Relaxed structures: amorphous Co60B20Ta11Fe9

A learned potential made each cell by melting and quenching, and DFT then relaxed it at 0 K.

A cell of the glass, with its volume free (B20Co59Fe9Ta11), relaxed in r2SCAN:
99
Lattice="10.1563 0 0 0 10.1563 0 0 0 10.1563" pbc="T T T"
Co 5.167 1.505 0.196
B 8.521 4.499 0.195
Co 3.906 9.493 0.421
Co 7.48 8.085 0.535
Co 5.032 7.512 0.598
Co 1.233 3.102 0.685
Co 2.55 5.45 0.867
B 7.05 1.643 1.044
Co 6.753 5.939 0.959
Co 9.742 8.617 1.139
B 1.614 9.271 1.096
Co 6.346 3.622 1.187
Co 0.476 0.852 1.339
Co 8.817 2.706 1.273
Co 6.246 9.88 1.402
Co 8.943 6.258 1.574
Ta 3.776 3.111 1.678
B 8.26 4.41 1.971
Co 0.984 6.85 2.016
Co 4.591 5.6 2.116
Fe 3.119 7.771 2.148
Co 2.796 0.227 2.297
Fe 0.355 4.569 2.446
B 4.592 9.618 2.46
B 10.145 2.322 2.647
Ta 8.395 0.473 2.665
Co 5.571 7.733 2.798
Co 7.872 8.121 2.809
Co 1.93 2.201 2.985
Fe 6.315 2.298 3.122
Co 2.527 5.058 3.352
Ta 6.893 5.408 3.454
Ta 0.907 9.273 3.519
Co 8.638 3.291 3.712
Co 4.225 1.365 3.763
Co 6.179 9.803 3.84
Co 4.764 4.031 3.895
B 0.506 3.144 4.109
Ta 9.439 6.869 4.235
Co 1.931 7.147 4.293
Fe 3.767 8.976 4.294
Co 10.051 1.22 4.436
Fe 4.338 6.508 4.584
Co 0.581 4.926 4.931
Co 6.77 7.437 4.947
Co 8.59 9.177 4.937
B 7.134 3.577 4.982
Ta 7.513 1.316 5.384
Ta 2.481 2.917 5.354
Co 2.192 0.314 5.716
Co 5.256 2.658 5.675
Co 8.421 5.163 5.684
B 6.598 9.351 5.681
Fe 5.998 5.029 5.812
Co 4.737 0.359 5.89
B 4.036 4.594 5.886
Co 0.608 8.176 6.095
Co 2.254 5.776 6.185
Ta 9.782 2.945 6.305
Co 3.058 8.176 6.391
Fe 9.909 0.173 6.621
B 6.294 6.691 6.719
Co 8.277 7.446 6.848
Co 7.281 3.388 7.047
Co 5.416 8.446 6.951
Co 4.347 6.212 7.214
B 1.449 1.53 7.302
Co 0.114 6.093 7.304
Co 7.651 9.751 7.318
Co 3.419 2.093 7.438
B 3.119 4.26 7.376
B 7.459 5.529 7.413
B 8.284 1.527 7.656
Co 5.026 3.896 7.715
B 1.659 7.449 7.822
Ta 5.909 1.421 7.952
Co 1.585 9.551 8.01
Co 3.85 9.979 8.061
Fe 1.314 3.546 8.207
Co 9.063 4.404 8.201
Co 9.735 8.471 8.498
Co 2.376 5.707 8.657
Co 6.265 6.936 8.684
B 7.677 8.356 8.68
Co 0.024 1.5 8.825
Co 3.688 7.762 8.84
Co 6.846 4.694 9.131
Co 5.875 9.278 9.193
Fe 8.643 6.497 9.277
Co 7.736 2.582 9.355
Co 3.374 3.474 9.426
B 5.425 3.311 9.56
Ta 2.415 1.145 9.746
B 9.76 3.282 9.701
Ta 8.311 0.197 9.831
Co 4.683 5.418 9.786
B 0.555 9.728 9.848
Co 1.561 7.688 9.929
Co 0.411 5.291 9.995

A cell of the glass, with its volume free (B20Co61Fe9Ta11), relaxed in r2SCAN:
101
Lattice="10.2229 0 0 0 10.2229 0 0 0 10.2229" pbc="T T T"
Fe 2.198 7.272 0.028
Fe 9.612 3.647 0.13
Co 7.92 5.822 0.181
Co 3.743 2.458 0.306
Fe 8.444 8.366 0.262
B 4.698 0.516 0.502
Co 6.054 7.278 0.506
Co 1.802 9.588 0.51
B 10.097 9.877 0.717
Ta 3.805 5.039 1.052
B 4.094 7.393 1.116
Co 6.034 4.063 1.165
Co 1.773 3.284 1.344
Ta 0.756 5.542 1.5
Co 0.125 1.496 1.642
Fe 5.758 1.817 1.635
Co 0.288 7.967 1.669
B 7.133 0.299 1.789
B 6.864 8.728 1.76
Co 3.017 0.944 1.904
Co 8.081 2.213 1.965
B 6.458 5.847 2.017
Co 8.159 4.597 2.128
Co 8.067 7.12 2.229
Co 3.025 8.812 2.213
Co 8.798 9.688 2.334
Co 5.196 9.804 2.309
Co 2.9 6.635 2.668
Co 3.939 3.08 2.775
Co 10.04 3.527 2.814
Co 5.332 7.452 2.949
Co 0.899 9.919 2.914
Co 4.917 5.194 3.298
Co 1.653 2.002 3.436
B 9.325 7.994 3.518
Co 6.338 3.24 3.603
Co 6.89 0.854 3.848
Ta 2.208 4.624 3.825
Co 9.284 1.44 3.943
Fe 9.572 5.856 3.859
Co 7.217 8.695 3.874
Co 4.557 1.259 3.951
Co 7.166 5.787 3.984
B 3.658 8.144 4.026
B 8.246 3.952 4.153
Co 2.811 10.002 4.242
Ta 1.263 7.617 4.384
Co 9.55 9.508 4.782
Co 3.707 6.506 5.123
Co 5.184 9.171 5.117
Ta 0.057 3.377 5.309
Co 4.611 4.099 5.315
B 6.719 4.195 5.34
Co 1.051 0.924 5.393
Co 2.936 2.405 5.388
B 0.562 5.696 5.643
Co 7.9 2.486 5.651
Co 7.986 7.612 5.701
B 3.063 8.412 5.74
Co 5.985 6.293 5.853
Fe 7.452 10.087 5.923
Co 8.472 5.049 6.005
Ta 5.418 1.89 6.203
Co 2.335 4.661 6.244
Co 3.381 0.1 6.436
Co 1.113 9.034 6.474
B 6.349 8.327 6.735
B 9.299 8.97 6.675
Co 9.743 7.009 7.034
Co 9.618 0.698 7.161
B 3.642 3.476 7.17
Co 4.442 7.889 7.207
Fe 1.371 2.61 7.288
Co 4.369 5.432 7.28
B 1.51 0.531 7.441
Co 6.558 4.047 7.394
Ta 2.067 6.838 7.387
Co 0.319 4.792 7.531
Co 5.502 10.037 7.733
Fe 7.348 1.448 7.805
Co 9.193 2.928 7.924
Co 3.449 1.728 8.144
Co 6.651 6.707 8.149
Co 7.8 8.969 8.119
Co 8.464 5.122 8.354
Fe 2.759 9.307 8.415
B 8.58 7.167 8.783
Ta 0.17 8.893 8.837
B 5.753 8.319 8.882
Co 4.729 3.924 9.029
Ta 2.182 4.401 9.1
Co 5.649 1.782 9.269
Co 4.258 6.569 9.262
Co 0.12 6.34 9.447
B 6.093 5.274 9.481
Ta 1.126 1.509 9.562
Co 7.358 3.352 9.644
B 3.216 0.55 9.885
Ta 8.465 0.936 9.998
Co 4.202 8.932 10.126
Co 6.391 9.761 10.219

A cell of the glass, with its volume free (B20Co59Fe9Ta11), relaxed in r2SCAN:
99
Lattice="10.1334 0 0 0 10.1334 0 0 0 10.1334" pbc="T T T"
Co 5.224 0.227 0.09
Co 7.088 7.469 0.067
Co 3.443 1.757 0.444
B 1.577 2.308 0.447
Fe 2.529 4.198 0.413
Co 2.913 6.705 0.388
Ta 7.047 4.666 0.688
Co 9.937 1.636 0.827
Fe 0.744 8.096 0.845
Co 5.712 2.473 0.97
Co 9.023 6.211 1.062
Co 4.883 8.15 1.107
B 8.707 8.137 1.292
B 5.743 6.467 1.372
Co 4.577 4.926 1.515
Fe 7.048 9.542 1.48
B 3.809 10.066 1.454
Fe 1.84 0.231 1.679
Ta 10.017 3.971 1.744
B 2.908 8.48 1.697
Co 7.943 2.555 1.946
B 3.925 3.169 1.876
Co 1.225 6.042 2.038
Co 2.083 2.475 2.416
B 2.66 4.693 2.365
Ta 9.581 10.032 2.396
Co 7.138 7.308 2.527
Co 3.38 6.72 2.714
Co 4.246 1.462 2.949
Co 6.01 3.509 3.181
Co 7.864 5.086 3.248
Co 1.572 8.334 3.177
Ta 5.026 9.165 3.253
Co 6.7 1.22 3.397
Ta 9.505 7.296 3.519
Co 3.812 4.12 3.816
Co 7.696 9.299 3.826
Co 1.282 4.056 3.871
Ta 5.406 6.117 3.902
Co 0.435 1.735 4.051
Co 8.705 3.119 4.15
Ta 2.353 0.12 4.362
B 8.595 0.973 4.375
Co 1.767 6.177 4.496
B 4.919 2.686 4.814
Co 3.533 7.936 4.844
Co 9.722 5.242 4.948
Co 10.005 9.589 5.022
Co 2.894 2.393 5.16
B 1.397 8.116 5.152
Co 4.99 0.665 5.259
Co 6.087 8.237 5.295
B 8.354 8.321 5.45
Fe 6.863 2.339 5.506
Co 7.555 6.363 5.491
Co 5.774 4.432 5.741
Fe 7.421 0.074 6.004
Fe 0.733 3.358 5.97
Co 3.172 4.651 6.08
Co 9.113 1.724 6.243
Co 9.991 7.334 6.294
B 3.31 0.848 6.442
Co 8.297 4.176 6.453
Co 2.355 6.797 6.631
Co 1.227 1.15 6.737
Co 4.35 9.002 6.743
Co 4.853 6.608 6.838
Co 2.008 9.11 6.818
Co 4.71 2.502 6.99
B 8.753 5.99 7.22
Co 0.616 5.185 7.444
Co 9.617 9.482 7.413
B 4.708 4.589 7.498
Ta 7.359 8.055 7.579
B 9.54 3.254 7.671
Co 5.934 0.474 7.835
Fe 6.739 5.499 7.971
Ta 2.551 2.924 8.11
B 7.917 0.261 8.15
Ta 6.997 2.862 8.199
Co 3.501 0.567 8.319
B 3.475 7.499 8.331
Co 2.954 5.474 8.428
Co 9.343 1.539 8.602
Fe 1.319 7.636 8.603
Co 5.163 8.436 8.822
Co 9.215 7.081 8.91
B 4.847 1.87 9.035
Co 8.759 4.765 8.965
Ta 1.139 0.243 9.289
Co 0.501 3.401 9.344
Co 4.758 3.828 9.341
B 6.852 9.459 9.401
Co 5.038 6.197 9.482
Co 3.051 8.976 9.837
Co 8.867 9.371 9.809
Co 0.783 5.675 9.868
Co 7.481 1.218 10.108
B 8.624 2.941 10.05

A cell of the glass, with its volume free (B20Co61Fe9Ta11), relaxed in r2SCAN:
101
Lattice="10.2137 0 0 0 10.2137 0 0 0 10.2137" pbc="T T T"
Ta 6.545 7.715 0.128
Ta 5.712 0.807 0.18
B 7.304 2.87 0.322
B 0.527 3.749 0.293
B 1.696 7.134 0.53
Co 2.507 3.511 0.615
Fe 4.906 3.714 0.652
Ta 3.769 8.067 0.671
Co 9.098 4.725 0.921
Co 7.863 9.62 0.922
B 3.697 1.882 0.973
Co 9.38 2.453 1.16
Ta 9.694 7.69 1.298
Co 1.093 5.452 1.444
B 7.651 5.94 1.501
Co 9.987 0.083 1.584
Co 1.741 1.441 1.692
Co 5.648 5.852 1.812
Co 3.343 5.748 1.897
Co 1.803 9.167 2.033
Co 7.117 3.891 2.067
B 1.779 7.146 2.323
Fe 3.833 0.245 2.356
Fe 7.728 1.427 2.379
Fe 5.412 2.091 2.409
Co 6.036 9.637 2.356
Co 0.833 3.474 2.472
Co 7.42 7.655 2.471
Fe 3.231 3.232 2.863
Co 9.252 5.926 2.921
Co 4.911 7.766 2.967
B 5.345 4.041 3.191
Co 10.059 1.554 3.438
Co 8.944 3.629 3.476
Co 8.657 9.589 3.576
B 0.536 9.825 3.685
Co 0.416 7.816 3.766
Co 2.207 0.839 3.957
Ta 1.51 5.393 3.975
Co 4.276 5.589 3.997
Ta 6.858 5.727 4.043
Co 2.894 7.668 4.013
Co 6.451 0.68 4.218
B 8.583 7.491 4.166
Co 6.852 3.021 4.463
Co 6.591 8.51 4.482
Fe 4.49 2.179 4.615
B 8.287 1.463 4.731
Co 1.409 2.812 4.826
Ta 4.362 9.742 5.009
B 5.307 4.221 5.11
B 4.901 7.401 5.072
Co 9.323 5.568 5.157
Co 3.206 4.178 5.447
Co 1.723 9.297 5.383
Co 10.05 0.616 5.553
Co 9.214 3.16 5.706
Co 9.604 8.447 5.745
Co 1.403 6.915 5.942
Co 7.545 7.048 5.988
Co 7.755 9.881 5.992
Co 2.891 1.409 6.252
Co 5.095 5.887 6.38
Co 6.194 1.411 6.474
Co 0.778 4.528 6.469
Co 3.435 7.971 6.575
Ta 7.146 4.383 6.684
Co 4.688 3.126 6.906
Co 5.824 8.434 6.91
B 2.383 3.236 7.058
B 0.881 8.538 7.145
Co 0.672 2.07 7.161
Co 8.389 1.636 7.273
Co 2.896 5.339 7.45
Ta 9.535 6.525 7.448
B 8.043 8.395 7.397
Co 2.02 10.044 7.747
Co 4.532 0.339 7.764
Co 9.646 9.885 7.874
Co 6.95 6.446 8.143
Co 2.022 7.351 8.413
Co 4.569 7.11 8.547
Co 7.035 9.837 8.492
Co 5.001 4.732 8.567
B 3.397 8.883 8.623
Co 6.393 2.645 8.66
Co 1.464 3.818 8.719
Ta 9.066 3.753 8.729
Fe 3.603 2.419 8.898
B 5.061 9.105 9.119
Co 8.699 8.066 9.242
Ta 0.791 1.433 9.544
Fe 0.422 5.904 9.538
Co 8.338 1.28 9.646
B 8.456 6.081 9.658
Fe 1.113 8.935 9.708
Co 2.928 5.594 9.8
B 9.434 9.799 9.895
Co 3.134 0.214 10.045
Co 6.872 4.872 10.043
B 4.897 5.928 10.207
